Relaxed structures: Fm-3m SrO(100) on Cmcm Ca3VN3(100)

4 cells of SrO(100) on 1 of Ca3VN3(100), with [001] along [001]; the film is strained by +0.2% and −2.0% in the plane and +0.7% along its normal. The learned potential PET-MAD placed the film on the substrate, for up to three pairs of terminations. DFT then relaxed up to 6 Å on each side of the interface, with the rest of the substrate held and the rest of the film rigid, and the same atoms of each slab alone.

The interface (36 Ca, 36 N, 28 O, 28 Sr and 12 V atoms), relaxed in r2SCAN+rVV10:
140
Lattice="5.0464 0 0 0 10.3174 0 0 0 56" pbc="T T F"
Ca 3.779 1.052 6.599
Ca 1.253 9.262 6.602
N 1.248 1.168 6.885
N 3.774 9.152 6.891
V 1.262 2.07 8.417
V 3.784 8.243 8.418
N 1.251 3.869 8.508
Ca 3.778 4.103 8.515
Ca 1.256 6.209 8.506
N 3.774 6.444 8.502
N 1.257 1.303 10.061
N 3.781 9.006 10.065
Ca 3.783 1.162 10.223
Ca 1.259 9.144 10.224
Ca 1.256 3.953 10.87
Ca 3.779 6.368 10.869
N 3.777 3.891 11.016
N 1.251 6.432 11.014
Ca 1.262 1.119 12.641
N 3.785 1.311 12.641
V 3.785 3.124 12.641
V 1.262 7.194 12.641
N 1.262 9.007 12.641
Ca 3.785 9.199 12.641
N 3.785 3.875 14.284
N 1.262 6.442 14.284
Ca 1.262 3.966 14.456
Ca 3.785 6.351 14.456
Ca 3.785 1.192 15.073
Ca 1.262 9.125 15.073
N 1.262 1.284 15.245
N 3.785 9.034 15.245
V 1.262 2.035 16.888
N 1.262 3.848 16.888
Ca 3.785 4.04 16.888
Ca 1.262 6.277 16.888
N 3.785 6.47 16.888
V 3.785 8.282 16.888
N 1.262 1.284 18.532
N 3.785 9.034 18.532
Ca 3.785 1.192 18.704
Ca 1.262 9.125 18.704
Ca 1.262 3.966 19.321
Ca 3.785 6.351 19.321
N 3.785 3.875 19.493
N 1.262 6.442 19.493
Ca 1.262 1.119 21.136
N 3.785 1.311 21.136
V 3.785 3.124 21.136
V 1.262 7.194 21.136
N 1.262 9.007 21.136
Ca 3.785 9.199 21.136
N 3.785 3.875 22.779
N 1.262 6.442 22.779
Ca 1.262 3.966 22.952
Ca 3.785 6.351 22.952
Ca 3.785 1.192 23.568
Ca 1.262 9.125 23.568
N 1.262 1.284 23.741
N 3.785 9.034 23.741
V 1.262 2.035 25.384
N 1.262 3.848 25.384
Ca 3.785 4.04 25.384
Ca 1.262 6.277 25.384
N 3.785 6.47 25.384
V 3.785 8.282 25.384
N 1.26 1.263 27.007
N 3.783 9.056 27.006
Ca 1.26 9.098 27.15
Ca 3.784 1.221 27.151
Ca 1.261 3.989 27.834
Ca 3.784 6.329 27.834
N 3.784 3.84 28
N 1.261 6.478 28
Ca 1.26 1.065 29.475
N 3.781 1.27 29.545
N 1.258 9.05 29.543
Ca 3.783 9.255 29.474
V 3.783 3.064 29.641
V 1.259 7.256 29.641
N 3.775 3.941 31.202
N 1.252 6.382 31.203
Ca 1.255 4.09 31.451
Ca 3.778 6.233 31.451
Sr 3.776 3.723 33.832
O 1.252 3.826 33.751
O 3.775 6.503 33.75
Sr 1.252 6.607 33.831
Sr 1.251 1.22 33.929
Sr 3.774 9.109 33.929
O 3.774 1.245 34.079
O 1.251 9.085 34.079
Sr 1.251 3.89 36.425
O 3.775 3.892 36.446
O 1.251 6.438 36.446
Sr 3.775 6.441 36.425
O 1.251 1.323 36.457
Sr 3.774 1.301 36.511
Sr 1.251 9.03 36.51
O 3.774 9.008 36.457
Sr 1.251 1.297 39.049
O 3.774 1.297 39.049
O 1.251 3.876 39.049
Sr 3.774 3.876 39.049
Sr 1.251 6.455 39.049
O 3.774 6.455 39.049
O 1.251 9.035 39.049
Sr 3.774 9.035 39.049
O 1.251 1.297 41.642
Sr 3.774 1.297 41.642
Sr 1.251 3.876 41.642
O 3.774 3.876 41.642
O 1.251 6.455 41.642
Sr 3.774 6.455 41.642
Sr 1.251 9.035 41.642
O 3.774 9.035 41.642
Sr 1.251 1.297 44.235
O 3.774 1.297 44.235
O 1.251 3.876 44.235
Sr 3.774 3.876 44.235
Sr 1.251 6.455 44.235
O 3.774 6.455 44.235
O 1.251 9.035 44.235
Sr 3.774 9.035 44.235
O 1.25 1.295 46.825
Sr 3.774 1.297 46.828
Sr 1.251 3.877 46.828
O 3.773 3.874 46.825
O 1.25 6.453 46.825
Sr 3.774 6.456 46.828
Sr 1.251 9.035 46.828
O 3.773 9.033 46.825
O 3.773 1.289 49.319
O 1.25 3.868 49.319
O 3.773 6.447 49.319
O 1.25 9.027 49.319
Sr 1.25 1.294 49.394
Sr 3.773 3.873 49.394
Sr 1.25 6.453 49.394
Sr 3.773 9.032 49.394

The strained slab of Fm-3m SrO(100) alone (28 O and 28 Sr atoms), relaxed in r2SCAN+rVV10:
56
Lattice="5.0464 0 0 0 10.3174 0 0 0 28.8" pbc="T T F"
Sr 1.249 1.3 6.667
O 3.772 1.299 6.727
O 1.249 3.878 6.727
Sr 3.772 3.88 6.667
Sr 1.249 6.459 6.667
O 3.772 6.457 6.727
O 1.249 9.037 6.727
Sr 3.772 9.038 6.667
O 1.249 1.301 9.2
Sr 3.772 1.301 9.226
Sr 1.249 3.88 9.226
O 3.772 3.88 9.2
O 1.249 6.459 9.2
Sr 3.772 6.46 9.226
Sr 1.249 9.039 9.226
O 3.772 9.039 9.2
Sr 1.25 1.302 11.807
O 3.773 1.302 11.807
O 1.25 3.881 11.807
Sr 3.773 3.881 11.807
Sr 1.25 6.461 11.807
O 3.773 6.461 11.807
O 1.25 9.04 11.807
Sr 3.773 9.04 11.807
O 1.25 1.302 14.4
Sr 3.773 1.302 14.4
Sr 1.25 3.881 14.4
O 3.773 3.881 14.4
O 1.25 6.461 14.4
Sr 3.773 6.461 14.4
Sr 1.25 9.04 14.4
O 3.773 9.04 14.4
Sr 1.25 1.302 16.993
O 3.773 1.302 16.993
O 1.25 3.881 16.993
Sr 3.773 3.881 16.993
Sr 1.25 6.461 16.993
O 3.773 6.461 16.993
O 1.25 9.04 16.993
Sr 3.773 9.04 16.993
O 1.248 1.3 19.582
Sr 3.772 1.303 19.585
Sr 1.249 3.882 19.585
O 3.771 3.88 19.582
O 1.248 6.459 19.582
Sr 3.772 6.461 19.585
Sr 1.249 9.041 19.585
O 3.771 9.038 19.582
O 3.771 1.294 22.076
O 1.248 3.873 22.076
O 3.771 6.453 22.076
O 1.248 9.032 22.076
Sr 1.248 1.3 22.151
Sr 3.772 3.879 22.151
Sr 1.248 6.458 22.151
Sr 3.772 9.038 22.151
